Relaxed surfaces of Ti3Al4Ag2 (Cmmm)

Miller indices refer to the conventional cell with roughly a = 4.0 Å, b = 12.1 Å, c = 12.0 Å. A slab's termination, or an adsorbate's site, needn't be the most stable one. Unless it was free, the lattice is the bulk crystal's, which may come from another functional.

A (010) slab (8 Ag, 16 Al and 12 Ti atoms, net moment 5.2 μB), relaxed in r2SCAN with the first 18 atoms held:
36
Lattice="3.9008 0 0 0 12.0281 0 0 0 25.0787" pbc="T T F"
Ti 0 0 6.101
Al 1.95 1.993 6.154
Ti 0 4.01 6.193
Al 1.95 6.014 6.245
Ti 0 8.018 6.193
Al 1.95 10.036 6.154
Al 0 1.961 8.127
Ti 1.95 3.948 8.136
Ti 1.95 8.08 8.136
Al 0 10.067 8.127
Ti 1.95 0 8.156
Al 0 6.014 8.212
Ag 0 0 10.257
Al 1.95 1.991 10.257
Ag 0 3.916 10.257
Ag 1.95 6.014 10.257
Ag 0 8.112 10.257
Al 1.95 10.037 10.257
Ti 1.95 0 12.343
Al 0 6.014 12.343
Al 0 1.962 12.372
Ti 1.95 3.948 12.363
Ti 1.95 8.08 12.363
Al 0 10.066 12.372
Al 1.95 1.975 14.348
Al 1.95 6.014 14.318
Al 1.95 10.053 14.348
Ti 0 3.967 14.382
Ti 0 8.061 14.382
Ti 0 0 14.466
Ag 0 6.014 16.315
Al 0 2.02 16.411
Al 0 10.008 16.411
Ag 1.95 0 16.542
Ag 1.95 3.891 16.48
Ag 1.95 8.137 16.48

A (010) slab with F added as an adsorbate (16 Ag, 32 Al, 1 F and 24 Ti atoms, net moment 9 μB), relaxed in r2SCAN with the first 36 atoms held:
73
Lattice="7.8016 0 0 0 12.0281 0 0 0 25.0787" pbc="T T F"
Ag 1.95 0 6.046
Ag 5.851 0 6.046
Ag 1.95 3.888 6.097
Ag 5.851 3.888 6.097
Ag 1.95 8.141 6.097
Ag 5.851 8.141 6.097
Al 0 2.015 6.172
Al 3.901 2.015 6.172
Al 0 10.013 6.172
Al 3.901 10.013 6.172
Ag 0 6.014 6.258
Ag 3.901 6.014 6.258
Ti 0 0 8.123
Ti 3.901 0 8.123
Al 1.95 1.973 8.237
Al 5.851 1.973 8.237
Ti 0 3.966 8.193
Ti 3.901 3.966 8.193
Al 1.95 6.014 8.25
Al 5.851 6.014 8.25
Ti 0 8.062 8.193
Ti 3.901 8.062 8.193
Al 1.95 10.055 8.237
Al 5.851 10.055 8.237
Al 0 1.964 10.208
Al 3.901 1.964 10.208
Ti 1.95 3.958 10.211
Ti 5.851 3.958 10.211
Al 0 6.014 10.222
Al 3.901 6.014 10.222
Ti 1.95 8.07 10.211
Ti 5.851 8.07 10.211
Al 0 10.064 10.208
Al 3.901 10.064 10.208
Ti 1.95 0 10.257
Ti 5.851 0 10.257
Ag 3.901 0 12.329
Al 1.945 1.968 12.331
Al 5.857 1.968 12.331
Ag 0 3.905 12.332
Ag 3.901 3.903 12.328
Ag 1.952 6.014 12.287
Ag 5.85 6.014 12.287
Ag 0 8.123 12.332
Ag 3.901 8.125 12.328
Al 1.945 10.06 12.331
Al 5.857 10.06 12.331
Ag 0 0 12.369
Al 0 6.014 14.346
Al 3.901 6.014 14.349
Ti 1.978 0 14.443
Ti 5.824 0 14.443
Al 3.901 1.956 14.445
Ti 1.949 3.942 14.439
Ti 5.853 3.942 14.439
Ti 1.949 8.086 14.439
Ti 5.853 8.086 14.439
Al 3.901 10.072 14.445
Al 0 1.935 14.51
Al 0 10.093 14.51
Al 1.969 6.014 16.31
Al 5.833 6.014 16.31
Al 1.93 2.006 16.411
Al 5.871 2.006 16.411
Ti 0 4.042 16.389
Ti 3.901 4.003 16.38
Ti 0 7.986 16.389
Ti 3.901 8.026 16.38
Al 1.93 10.022 16.411
Al 5.871 10.022 16.411
Ti 3.901 0 16.487
Ti 0 0 16.808
F 0 0 18.593

A (010) slab with F added as an adsorbate (16 Ag, 32 Al, 1 F and 24 Ti atoms, net moment 9.3 μB), relaxed in r2SCAN with the first 36 atoms held:
73
Lattice="7.8016 0 0 0 12.0281 0 0 0 25.0787" pbc="T T F"
Ag 1.95 0 6.046
Ag 5.851 0 6.046
Ag 1.95 3.888 6.097
Ag 5.851 3.888 6.097
Ag 1.95 8.141 6.097
Ag 5.851 8.141 6.097
Al 0 2.015 6.172
Al 3.901 2.015 6.172
Al 0 10.013 6.172
Al 3.901 10.013 6.172
Ag 0 6.014 6.258
Ag 3.901 6.014 6.258
Ti 0 0 8.123
Ti 3.901 0 8.123
Al 1.95 1.973 8.237
Al 5.851 1.973 8.237
Ti 0 3.966 8.193
Ti 3.901 3.966 8.193
Al 1.95 6.014 8.25
Al 5.851 6.014 8.25
Ti 0 8.062 8.193
Ti 3.901 8.062 8.193
Al 1.95 10.055 8.237
Al 5.851 10.055 8.237
Al 0 1.964 10.208
Al 3.901 1.964 10.208
Ti 1.95 3.958 10.211
Ti 5.851 3.958 10.211
Al 0 6.014 10.222
Al 3.901 6.014 10.222
Ti 1.95 8.07 10.211
Ti 5.851 8.07 10.211
Al 0 10.064 10.208
Al 3.901 10.064 10.208
Ti 1.95 0 10.257
Ti 5.851 0 10.257
Ag 0.001 0 12.343
Ag 3.9 0 12.346
Al 1.947 1.981 12.332
Al 5.857 1.978 12.331
Ag 0.002 3.906 12.328
Ag 3.902 3.899 12.331
Ag 1.946 6.014 12.282
Ag 5.855 6.014 12.28
Ag 0.002 8.122 12.328
Ag 3.902 8.129 12.331
Al 1.947 10.047 12.332
Al 5.857 10.05 12.331
Al 3.897 6.014 14.244
Al 7.797 6.014 14.301
Ti 1.949 0 14.439
Ti 5.857 0 14.438
Ti 5.862 3.946 14.447
Ti 5.862 8.082 14.447
Al 0.003 1.968 14.475
Al 3.9 1.961 14.457
Ti 1.935 3.955 14.46
Ti 1.935 8.073 14.46
Al 0.003 10.06 14.475
Al 3.9 10.067 14.457
Al 5.671 6.014 16.209
Al 2.044 6.014 16.263
Al 1.936 1.987 16.443
Al 5.866 1.996 16.436
Ti 3.89 3.973 16.395
Ti 3.89 8.056 16.395
Al 1.936 10.041 16.443
Al 5.866 10.032 16.436
Ti 3.909 0 16.495
Ti 7.795 0 16.501
Ti 0.012 4.035 16.451
Ti 0.012 7.994 16.451
F 0.559 6.014 17.459

A (010) slab with F added as an adsorbate (16 Ag, 32 Al, 1 F and 24 Ti atoms, net moment 10.1 μB), relaxed in r2SCAN with the first 36 atoms held:
73
Lattice="7.8016 0 0 0 12.0281 0 0 0 25.0787" pbc="T T F"
Ti 0 0 6.101
Ti 3.901 0 6.101
Al 1.95 1.993 6.154
Al 5.851 1.993 6.154
Ti 0 4.01 6.193
Ti 3.901 4.01 6.193
Al 1.95 6.014 6.245
Al 5.851 6.014 6.245
Ti 0 8.018 6.193
Ti 3.901 8.018 6.193
Al 1.95 10.036 6.154
Al 5.851 10.036 6.154
Al 0 1.961 8.127
Al 3.901 1.961 8.127
Ti 1.95 3.948 8.136
Ti 5.851 3.948 8.136
Ti 1.95 8.08 8.136
Ti 5.851 8.08 8.136
Al 0 10.067 8.127
Al 3.901 10.067 8.127
Ti 1.95 0 8.156
Ti 5.851 0 8.156
Al 0 6.014 8.212
Al 3.901 6.014 8.212
Ag 0 0 10.257
Ag 3.901 0 10.257
Al 1.95 1.991 10.257
Al 5.851 1.991 10.257
Ag 0 3.916 10.257
Ag 3.901 3.916 10.257
Ag 1.95 6.014 10.257
Ag 5.851 6.014 10.257
Ag 0 8.112 10.257
Ag 3.901 8.112 10.257
Al 1.95 10.037 10.257
Al 5.851 10.037 10.257
Al 3.901 6.016 12.34
Ti 1.951 12.025 12.344
Ti 5.851 12.025 12.344
Al 0 1.959 12.37
Al 3.901 1.963 12.365
Ti 1.947 3.947 12.361
Ti 5.856 3.947 12.361
Al 0 6.017 12.352
Ti 1.947 8.084 12.375
Ti 5.855 8.085 12.376
Al 0 10.065 12.396
Al 3.901 10.064 12.38
Al 1.954 1.977 14.333
Al 5.849 1.977 14.333
Al 1.94 6.006 14.306
Al 5.863 6.006 14.306
Ti 0 3.954 14.384
Ti 3.901 3.968 14.372
Ti 0 8.079 14.414
Ti 3.901 8.053 14.374
Al 1.952 10.058 14.372
Al 5.851 10.058 14.374
Ti 3.902 -0.001 14.455
Ti 0 12.022 14.464
Ag 0 6.025 16.322
Ag 3.901 5.955 16.313
Al 0.001 1.969 16.41
Al 3.901 2.072 16.408
Ag 1.981 8.066 16.436
Ag 5.819 8.066 16.436
Al 3.899 9.993 16.377
Ag 2.006 0.061 16.497
Ag 5.795 0.062 16.498
Ag 1.918 3.884 16.476
Ag 5.885 3.883 16.477
Al 0.001 9.987 16.522
F 7.787 10.19 18.189
